Relaxed structures from a DFT study of Na on Zn's site at the intrinsic stacking fault on (111) in ZnTe (F-43m)

They can include metastable forms and reference structures, such as a clean host or a free molecule. Learned potentials proposed many of the starting structures, and made any amorphous part.

A guest at one site (NaTe96Zn95, charge -1), relaxed in r2SCAN:
192
Lattice="12.9704 -7.4884 0 0 14.9769 0 0 0 28.2747" pbc="T T T"
Na 0 0.001 0.013
Te 6.485 -3.744 2.628
Te 10.816 -3.747 2.623
Te 4.317 -0.005 2.623
Te 8.647 0 2.635
Te 2.154 3.742 2.623
Te 6.485 3.745 2.628
Te 10.807 3.753 2.623
Te 0 7.489 2.628
Te 4.324 7.489 2.635
Te 8.653 7.484 2.623
Te 2.163 11.241 2.623
Te 0 0.001 2.874
Zn 8.655 -4.996 3.494
Zn 10.81 -1.258 3.501
Zn 6.476 -1.243 3.501
Zn 4.316 2.492 3.494
Zn 8.655 2.503 3.501
Zn 2.161 6.231 3.501
Zn 6.495 6.245 3.501
Zn 0 9.994 3.494
Zn 4.315 9.991 3.501
Zn 2.164 -1.249 3.57
Zn 0 2.5 3.57
Zn 10.806 6.239 3.57
Te 8.65 -4.994 6.155
Te 2.19 -1.264 6.219
Te 6.489 -1.252 6.161
Te 10.811 -1.242 6.161
Te 0 2.53 6.219
Te 4.32 2.495 6.155
Te 8.641 2.496 6.161
Te 2.159 6.246 6.161
Te 6.482 6.236 6.161
Te 10.78 6.224 6.219
Te 0 9.989 6.155
Te 4.329 9.985 6.161
Zn 10.81 -6.241 7.047
Zn 8.653 -2.498 7.034
Zn 2.16 1.248 7.047
Zn 6.481 1.245 7.034
Zn 10.808 1.254 7.034
Zn 4.318 4.991 7.034
Zn 2.163 8.743 7.034
Zn 6.49 8.733 7.034
Zn 0 12.483 7.047
Zn 4.345 -2.508 7.072
Zn 0 5.018 7.072
Zn 8.625 4.98 7.072
Te 10.806 -6.238 9.701
Te 4.335 -2.503 9.716
Te 8.649 -2.496 9.689
Te 2.164 1.25 9.701
Te 6.483 1.247 9.689
Te 10.808 1.251 9.689
Te 0 5.007 9.716
Te 4.321 4.992 9.689
Te 8.635 4.986 9.716
Te 2.162 8.739 9.689
Te 6.487 8.735 9.689
Te 0 12.478 9.701
Zn 6.497 -3.75 10.587
Zn 10.808 -3.742 10.581
Zn 0 0.001 10.579
Zn 4.325 0 10.581
Zn 8.647 0.001 10.573
Zn 2.162 3.747 10.581
Zn 6.474 3.738 10.587
Zn 10.807 3.743 10.581
Zn 0 7.502 10.587
Zn 4.323 7.489 10.573
Zn 8.645 7.489 10.581
Zn 2.163 11.232 10.581
Te 6.489 -3.746 13.242
Te 10.807 -3.744 13.238
Te 0 0 13.237
Te 4.324 0.002 13.238
Te 8.647 0 13.232
Te 2.163 3.745 13.238
Te 6.48 3.742 13.242
Te 10.809 3.743 13.238
Te 0 7.494 13.242
Te 4.323 7.489 13.232
Te 8.646 7.49 13.238
Te 2.161 11.232 13.238
Zn 10.809 -6.24 14.13
Zn 4.323 -2.496 14.122
Zn 8.648 -2.493 14.132
Zn 2.161 1.248 14.13
Zn 6.486 1.246 14.132
Zn 10.805 1.249 14.132
Zn 0 4.993 14.122
Zn 4.321 4.995 14.132
Zn 8.646 4.993 14.122
Zn 2.165 8.737 14.132
Zn 6.483 8.734 14.132
Zn 0 12.482 14.13
Te 10.809 -6.24 16.78
Te 4.319 -2.493 16.771
Te 8.646 -2.494 16.783
Te 2.161 1.248 16.78
Te 6.487 1.248 16.783
Te 10.807 1.247 16.783
Te 0 4.988 16.771
Te 4.324 4.995 16.783
Te 8.651 4.996 16.771
Te 2.163 8.736 16.783
Te 6.483 8.737 16.783
Te 0 12.482 16.78
Zn 6.478 -3.739 17.661
Zn 10.809 -3.744 17.669
Zn 0 0.001 17.676
Zn 4.323 0 17.669
Zn 8.647 0.001 17.678
Zn 2.161 3.745 17.669
Zn 6.493 3.749 17.661
Zn 10.808 3.746 17.669
Zn 0 7.48 17.661
Zn 4.324 7.489 17.678
Zn 8.647 7.489 17.669
Zn 2.162 11.234 17.669
Te 6.467 -3.733 20.296
Te 10.808 -3.747 20.306
Te 0 0.001 20.313
Te 4.32 0.003 20.306
Te 8.647 0.001 20.318
Te 2.162 3.741 20.306
Te 10.812 3.746 20.306
Te 6.504 3.755 20.296
Te 0 7.468 20.296
Te 4.323 7.489 20.318
Te 8.65 7.492 20.306
Te 2.158 11.234 20.306
Zn 8.627 -4.98 21.168
Zn 10.807 -1.256 21.202
Zn 2.161 -1.247 21.21
Zn 6.479 -1.242 21.202
Zn 0 2.496 21.21
Zn 4.344 2.508 21.168
Zn 8.655 2.499 21.202
Zn 2.164 6.233 21.202
Zn 6.492 6.247 21.202
Zn 10.809 6.241 21.21
Zn 0 9.962 21.168
Zn 4.315 9.988 21.202
Te 8.611 -4.971 23.794
Te 10.807 -1.262 23.841
Te 2.152 -1.242 23.842
Te 6.474 -1.239 23.841
Te 0 2.486 23.842
Te 4.359 2.517 23.794
Te 8.66 2.503 23.841
Te 2.163 6.227 23.841
Te 6.497 6.249 23.841
Te 10.818 6.246 23.842
Te 0 9.944 23.794
Te 4.31 9.991 23.841
Zn 10.761 -6.212 24.707
Zn 4.308 -2.487 24.737
Zn 8.633 -2.494 24.725
Zn 10.814 1.236 24.725
Zn 2.209 1.276 24.707
Zn 6.494 1.26 24.725
Zn 0 4.975 24.737
Zn 4.338 4.995 24.725
Zn 8.662 5.002 24.737
Zn 2.157 8.724 24.725
Zn 6.477 8.748 24.725
Zn 0 12.426 24.707
Te 10.644 -6.145 27.296
Te 2.327 1.344 27.296
Te 0 12.291 27.296
Te 4.306 -2.486 27.379
Te 8.609 -2.467 27.368
Te 10.803 1.201 27.368
Te 6.529 1.267 27.368
Te 0 4.973 27.379
Te 4.361 5.022 27.368
Te 8.664 5.003 27.379
Te 2.168 8.69 27.368
Te 6.441 8.755 27.368
Zn 6.464 -3.731 28.247
Zn 10.762 -3.73 28.231
Zn 4.359 0.034 28.231
Zn 10.82 3.697 28.231
Zn 2.209 3.759 28.231
Zn 6.506 3.757 28.247
Zn 0 7.465 28.247
Zn 8.611 7.522 28.231
Zn 2.151 11.186 28.231
Zn 8.647 0 28.257
Zn 4.323 7.489 28.257
